Relaxed structures: Cmcm TaB(010) on Pmn21 Te2SO7(010)

4 cells of TaB(010) on 1 of Te2SO7(010), with [101] along [001]; the film is strained by +2.0% and −3.6% in the plane and +0.7% along its normal. The learned potential PET-MAD placed the film on the substrate, for up to three pairs of terminations. DFT then relaxed up to 6 Å on each side of the interface, with the rest of the substrate held and the rest of the film rigid, and the same atoms of each slab alone.

The interface (24 B, 42 O, 6 S, 24 Ta and 12 Te atoms), relaxed in r2SCAN+rVV10:
108
Lattice="4.5979 0 0 0 8.8242 0 0 0 50.4" pbc="T T F"
O 0.319 4.415 7.354
S 4.328 4.416 8.641
O 3.463 3.195 8.856
O 3.466 5.638 8.858
O 0.731 4.413 9.772
Te 2.303 2.673 10.625
Te 2.296 6.148 10.633
O 3.974 1.97 11.24
O 3.965 6.855 11.247
O 2.817 4.411 11.294
O 1.686 2.403 12.548
O 1.678 6.41 12.554
O 0.513 8.822 12.584
Te 4.594 1.777 13.154
Te 4.589 7.047 13.16
O 0.136 4.412 14.151
O 3.021 0 14.281
O 1.102 1.22 15.071
O 1.102 7.604 15.071
S 1.938 0 15.277
S 4.237 4.412 15.522
O 3.401 3.192 15.727
O 3.401 5.632 15.727
O 0.722 4.412 16.518
O 2.435 0 16.647
Te 2.282 2.643 17.625
Te 2.282 6.181 17.625
O 4.002 2.091 18.21
O 2.716 4.412 18.234
O 4.002 6.733 18.21
O 0.418 0 19.495
O 1.703 2.321 19.519
O 1.703 6.503 19.519
Te 4.58 1.769 20.104
Te 4.58 7.055 20.104
O 0.136 4.412 21.082
O 3.021 0 21.211
O 1.102 1.22 22.002
O 1.102 7.604 22.002
S 1.938 0 22.207
S 4.237 4.412 22.453
O 3.401 3.192 22.658
O 3.401 5.632 22.658
O 0.722 4.412 23.448
O 2.441 0.036 23.581
Te 2.237 2.753 24.449
Te 2.527 6.327 24.753
O 4.016 2.132 25.09
O 4.271 6.609 25.106
O 2.627 4.391 25.303
O 1.731 2.106 26.408
O 4.513 8.733 26.482
O 2.1 6.836 26.721
Te 4.538 1.741 26.876
Te 0.409 7.119 27.563
O 2.661 0.524 28.702
S 2.758 0.518 30.132
O 4.182 0.541 30.6
O 2.094 1.749 30.701
O 2.128 8.093 30.696
Ta 2.392 2.687 32.591
Ta 2.385 7.146 32.588
Ta 0.071 0.472 32.654
Ta 0.043 4.881 32.677
B 2.375 0.486 33.447
B 0.077 2.675 33.392
B 2.37 4.905 33.41
B 0.099 7.112 33.374
B 3.539 1.599 34.392
B 1.237 3.791 34.373
B 3.521 6.002 34.385
B 1.246 8.197 34.414
Ta 1.239 1.598 35.176
Ta 3.535 3.798 35.164
Ta 1.231 5.993 35.161
Ta 3.544 8.206 35.162
Ta 3.538 1.586 37.011
Ta 1.235 3.795 37.013
Ta 3.537 5.998 37.011
Ta 1.24 8.205 37.013
B 1.238 1.587 37.745
B 3.537 3.793 37.745
B 1.238 5.999 37.745
B 3.537 8.205 37.745
B 0.089 0.485 38.79
B 2.388 2.691 38.79
B 0.089 4.897 38.79
B 2.388 7.103 38.79
Ta 2.388 0.485 39.531
Ta 0.089 2.691 39.531
Ta 2.388 4.897 39.531
Ta 0.089 7.103 39.531
Ta 0.088 0.482 41.336
Ta 2.387 2.689 41.336
Ta 0.088 4.895 41.336
Ta 2.387 7.101 41.336
B 2.388 0.483 42.104
B 0.089 2.689 42.104
B 2.388 4.895 42.104
B 0.089 7.101 42.104
B 3.537 1.585 43.069
B 1.238 3.791 43.069
B 3.537 5.997 43.069
B 1.238 8.203 43.069
Ta 1.237 1.586 43.854
Ta 3.536 3.792 43.854
Ta 1.237 5.998 43.854
Ta 3.536 8.204 43.854

The strained slab of Cmcm TaB(010) alone (24 B and 24 Ta atoms), relaxed in r2SCAN+rVV10:
48
Lattice="4.5979 0 0 0 8.8242 0 0 0 25.6" pbc="T T F"
Ta 4.48 0.004 7.174
Ta 2.181 2.21 7.174
Ta 4.48 4.416 7.174
Ta 2.181 6.622 7.174
B 2.18 0.004 7.943
B 4.479 2.21 7.943
B 2.18 4.416 7.943
B 4.479 6.622 7.943
B 3.33 1.107 8.912
B 1.031 3.313 8.912
B 3.33 5.519 8.912
B 1.031 7.725 8.912
Ta 1.031 1.107 9.697
Ta 3.33 3.313 9.697
Ta 1.031 5.519 9.697
Ta 3.33 7.725 9.697
Ta 3.33 1.107 11.547
Ta 1.031 3.313 11.547
Ta 3.33 5.519 11.547
Ta 1.031 7.725 11.547
B 1.031 1.107 12.279
B 3.33 3.313 12.279
B 1.031 5.519 12.279
B 3.33 7.725 12.279
B 4.48 0.005 13.324
B 2.181 2.211 13.324
B 4.48 4.417 13.324
B 2.181 6.623 13.324
Ta 2.181 0.005 14.065
Ta 4.48 2.211 14.065
Ta 2.181 4.417 14.065
Ta 4.48 6.623 14.065
Ta 4.479 0.003 15.87
Ta 2.18 2.209 15.87
Ta 4.479 4.415 15.87
Ta 2.18 6.621 15.87
B 2.181 0.003 16.638
B 4.48 2.209 16.638
B 2.181 4.415 16.638
B 4.48 6.621 16.638
B 3.331 1.105 17.603
B 1.032 3.311 17.603
B 3.331 5.517 17.603
B 1.032 7.723 17.603
Ta 1.03 1.106 18.388
Ta 3.329 3.312 18.388
Ta 1.03 5.518 18.388
Ta 3.329 7.724 18.388

The interface (24 B, 42 O, 6 S, 24 Ta and 12 Te atoms), relaxed in r2SCAN+rVV10:
108
Lattice="4.5979 0 0 0 8.8242 0 0 0 50.4" pbc="T T F"
O 0.319 4.415 7.049
S 4.328 4.416 8.336
O 3.463 3.195 8.551
O 3.466 5.638 8.553
O 0.731 4.413 9.467
Te 2.303 2.673 10.319
Te 2.296 6.148 10.327
O 3.974 1.97 10.935
O 3.965 6.855 10.942
O 2.817 4.411 10.989
O 1.686 2.403 12.243
O 1.678 6.41 12.249
O 0.513 8.822 12.279
Te 4.594 1.777 12.849
Te 4.589 7.047 12.854
O 0.136 4.412 13.846
O 3.021 0 13.976
O 1.102 1.22 14.766
O 1.102 7.604 14.766
S 1.938 0 14.971
S 4.237 4.412 15.217
O 3.401 3.192 15.422
O 3.401 5.632 15.422
O 0.722 4.412 16.213
O 2.435 0 16.342
Te 2.282 2.643 17.32
Te 2.282 6.181 17.32
O 4.002 2.091 17.905
O 2.716 4.412 17.929
O 4.002 6.733 17.905
O 0.418 0 19.19
O 1.703 2.321 19.214
O 1.703 6.503 19.214
Te 4.58 1.769 19.799
Te 4.58 7.055 19.799
O 0.136 4.412 20.777
O 3.021 0 20.906
O 1.102 1.22 21.697
O 1.102 7.604 21.697
S 1.938 0 21.902
S 4.237 4.412 22.148
O 3.401 3.192 22.353
O 3.401 5.632 22.353
O 0.722 4.412 23.143
O 2.436 0.002 23.277
Te 2.287 2.642 24.263
Te 2.283 6.182 24.261
O 2.803 4.413 24.825
O 3.98 2.016 24.877
O 3.975 6.807 24.876
O 0.546 8.821 26.111
O 1.673 2.456 26.17
O 1.67 6.362 26.168
Te 0.008 1.737 26.761
Te 0.005 7.081 26.76
O 2.993 8.821 27.459
O 1.238 1.215 28.582
O 1.236 7.601 28.578
S 2.095 8.819 28.673
O 2.923 8.818 29.844
B 0.602 4.402 31.842
B 2.9 2.214 31.856
B 2.898 6.59 31.856
B 0.593 8.814 31.858
Ta 2.891 8.814 32.145
Ta 0.601 2.193 32.305
Ta 2.9 4.402 32.32
Ta 0.598 6.611 32.305
Ta 2.903 2.193 34.225
Ta 0.603 4.402 34.23
Ta 2.899 6.611 34.225
Ta 0.602 8.814 34.22
B 0.603 2.194 34.888
B 2.902 4.402 34.89
B 0.601 6.61 34.888
B 2.902 8.814 34.911
B 4.048 1.089 36.012
B 1.754 3.299 36.009
B 4.051 5.505 36.009
B 1.756 7.716 36.012
Ta 1.751 1.092 36.742
Ta 4.05 3.298 36.741
Ta 1.756 5.507 36.741
Ta 4.054 7.713 36.742
Ta 4.053 1.093 38.55
Ta 1.754 3.299 38.55
Ta 4.053 5.505 38.55
Ta 1.754 7.711 38.55
B 1.755 1.093 39.274
B 4.054 3.299 39.274
B 1.755 5.505 39.274
B 4.054 7.711 39.274
B 2.905 2.196 40.362
B 0.606 4.402 40.362
B 2.905 6.608 40.362
B 0.606 8.814 40.362
Ta 0.606 2.195 41.05
Ta 2.905 4.401 41.05
Ta 0.606 6.607 41.05
Ta 2.905 8.813 41.05
Ta 2.907 2.195 42.948
Ta 0.608 4.401 42.948
Ta 2.907 6.607 42.948
Ta 0.608 8.813 42.948
B 0.608 2.194 43.337
B 2.907 4.401 43.337
B 0.608 6.606 43.337
B 2.907 8.813 43.337

The strained slab of Cmcm TaB(010) alone (24 B and 24 Ta atoms), relaxed in r2SCAN+rVV10:
48
Lattice="4.5979 0 0 0 8.8242 0 0 0 25.6" pbc="T T F"
B 2.936 2.194 7.011
B 0.637 4.4 7.011
B 2.936 6.606 7.011
B 0.637 8.812 7.011
Ta 0.637 2.194 7.466
Ta 2.936 4.4 7.466
Ta 0.637 6.606 7.466
Ta 2.936 8.812 7.466
Ta 2.935 2.194 9.389
Ta 0.637 4.4 9.389
Ta 2.935 6.606 9.389
Ta 0.637 8.812 9.389
B 0.636 2.194 10.053
B 2.935 4.401 10.053
B 0.636 6.606 10.053
B 2.935 8.813 10.053
B 4.085 1.091 11.176
B 1.786 3.297 11.176
B 4.085 5.503 11.176
B 1.786 7.709 11.176
Ta 1.786 1.091 11.901
Ta 4.085 3.297 11.901
Ta 1.786 5.503 11.901
Ta 4.085 7.709 11.901
Ta 4.084 1.091 13.709
Ta 1.786 3.297 13.709
Ta 4.084 5.503 13.709
Ta 1.786 7.71 13.709
B 1.787 1.091 14.433
B 4.086 3.297 14.433
B 1.787 5.503 14.433
B 4.086 7.709 14.433
B 2.937 2.195 15.521
B 0.638 4.401 15.521
B 2.937 6.607 15.521
B 0.638 8.813 15.521
Ta 0.638 2.193 16.21
Ta 2.937 4.399 16.21
Ta 0.638 6.605 16.21
Ta 2.937 8.811 16.21
Ta 2.938 2.193 18.107
Ta 0.639 4.399 18.107
Ta 2.938 6.605 18.107
Ta 0.639 8.811 18.107
B 0.64 2.193 18.497
B 2.939 4.399 18.497
B 0.64 6.605 18.497
B 2.939 8.811 18.497
